Relaxed point defects in Sm3NS3 (Pnma)

Each is one defect in a periodic cell, named by the atoms that it adds and removes. Nearby atoms may have rearranged, and its site needn't be the most stable one. Unless it was free, the lattice is the bulk crystal's, which may come from another functional.

One interstitial In atom (InN12S36Sm36, charge -1), relaxed in HSE06:
85
Lattice="0 -11.8281 0 -12.1643 0 0 0 0 -13.0389" pbc="T T T"
S -1.579 -10.864 -12.894
S -1.569 -6.925 -12.903
S -1.566 -2.972 -12.911
In -8.601 -10.878 -12.724
S -4.944 -3 -11.655
S -4.907 -10.867 -11.608
S -4.957 -6.91 -11.647
Sm -6.928 -4.956 -11.283
Sm -6.808 -8.869 -11.168
Sm -2.586 -8.882 -11.229
Sm -2.553 -4.944 -11.226
Sm -6.806 -1.058 -11.172
Sm -2.587 -1.016 -11.225
Sm -11.572 -6.918 -11.108
Sm -11.572 -2.982 -11.11
Sm -11.679 -10.863 -11.016
S -8.776 -6.95 -10.467
S -8.777 -2.957 -10.466
N -0.479 -8.868 -10.372
N -0.433 -4.948 -10.388
N -0.477 -1.033 -10.37
S -8.91 -10.864 -10.164
N -6.534 -4.952 -9.118
S -2.707 -10.864 -9.02
N -6.52 -8.9 -9.035
S -2.727 -6.894 -9.029
S -2.724 -3.005 -9.025
N -6.516 -1.013 -9.04
Sm -5.485 -10.87 -8.3
Sm -5.489 -6.895 -8.347
Sm -8.659 -4.945 -8.293
Sm -5.484 -3.014 -8.342
Sm -8.656 -8.862 -8.173
Sm -0.899 -8.868 -8.202
Sm -0.832 -4.953 -8.217
Sm -8.654 -1.044 -8.19
Sm -0.892 -1.035 -8.199
S -11.06 -6.92 -7.865
S -11.059 -2.978 -7.862
S -11.161 -10.857 -7.839
S -7.673 -10.868 -6.557
S -7.665 -6.875 -6.577
S -7.66 -3.024 -6.573
S -4.464 -8.893 -6.369
S -4.451 -4.955 -6.398
S -4.463 -1.015 -6.37
S -1.197 -8.832 -5.158
S -1.141 -4.949 -5.155
S -1.195 -1.062 -5.156
Sm -11.504 -10.855 -4.954
Sm -11.358 -6.907 -4.809
Sm -11.364 -2.984 -4.81
Sm -3.461 -6.915 -4.696
Sm -3.463 -2.993 -4.693
Sm -3.5 -10.87 -4.65
Sm -6.638 -8.864 -4.572
Sm -6.635 -4.953 -4.583
Sm -6.64 -1.044 -4.572
S -9.506 -8.873 -4.229
S -9.504 -1.023 -4.223
S -9.452 -4.943 -4.002
N -5.63 -10.867 -3.871
N -5.571 -6.892 -3.889
N -5.571 -3.015 -3.886
N -11.835 -10.856 -2.744
N -11.707 -6.942 -2.623
N -11.711 -2.953 -2.623
S -3.382 -8.921 -2.458
S -3.316 -4.956 -2.483
S -3.382 -0.987 -2.46
Sm -9.649 -10.854 -2.353
Sm -0.598 -8.902 -1.905
Sm -9.582 -6.93 -1.861
Sm -0.538 -4.948 -1.88
Sm -9.583 -2.971 -1.867
Sm -0.597 -0.99 -1.909
Sm -5.349 -10.868 -1.706
Sm -5.227 -6.906 -1.721
Sm -5.227 -2.999 -1.717
S -7.214 -8.798 -1.619
S -7.21 -1.114 -1.621
S -7.165 -4.955 -1.364
S -10.498 -8.959 -0.118
S -10.513 -4.945 -0.104
S -10.507 -0.938 -0.12
